Relaxed structures: MgAlInTiN4

One point defect at a time was put into MgAlInTiN4: N vacancy (next to 1 Al, 1 In and 3 Mg); Mg vacancy. The perfect cell has 32 atoms. Its lattice was held, and the atoms relaxed.

A neutral N vacancy (next to 1 Al, 1 In and 3 Mg) in MgAlInTiN4 (P3m1), 32-atom cell, spin-polarized, relaxed in PBEsol (Quantum ESPRESSO):
{"group": "P3m1", "cell": {"a": 6.819, "c": 9.52}, "sites": [["Al", "1a", 0, 0, 0.7817], ["Al", "3d", 0.5006, 0.0011, 0.7224], ["In", "1a", 0, 0, 0.296], ["In", "3d", 0.5001, 0.0002, 0.2815], ["Mg", "1c", "2/3", "1/3", 0.5243], ["Mg", "3d", 0.1614, 0.3228, 0.5272], ["N", "1b", "1/3", "2/3", 0.9822], ["N", "1c", "2/3", "1/3", 0.2067], ["N", "1c", "2/3", "1/3", 0.7537], ["N", "3d", 0.0018, 0.5009, 0.5137], ["N", "3d", 0.1636, 0.3273, 0.7498], ["N", "3d", 0.1653, 0.3307, 0.2087], ["N", "3d", 0.3314, 0.1657, 0.9815], ["Ti", "1c", "2/3", "1/3", 0.9883], ["Ti", "3d", 0.1671, 0.3342, 0.9986]]}

A neutral Mg vacancy in MgAlInTiN4 (P3m1), 32-atom cell, spin-polarized, relaxed in PBEsol (Quantum ESPRESSO):
{"group": "P3m1", "cell": {"a": 6.819, "c": 9.52}, "sites": [["Al", "1b", "1/3", "2/3", 0.7246], ["Al", "3d", 0.3198, 0.1599, 0.7163], ["In", "1b", "1/3", "2/3", 0.2816], ["In", "3d", 0.3257, 0.1629, 0.2913], ["Mg", "3d", 0.0045, 0.5022, 0.5276], ["N", "1a", 0, 0, 0.2045], ["N", "1a", 0, 0, 0.7676], ["N", "1b", "1/3", "2/3", 0.5148], ["N", "1c", "2/3", "1/3", 0.9868], ["N", "3d", 0.0014, 0.5007, 0.7587], ["N", "3d", 0.1672, 0.3345, 0.9879], ["N", "3d", 0.3349, 0.1675, 0.5158], ["N", "3d", 0.5019, 0.0038, 0.2099], ["Ti", "1a", 0, 0, 0.992], ["Ti", "3d", 0.5006, 0.0013, 0.9928]]}
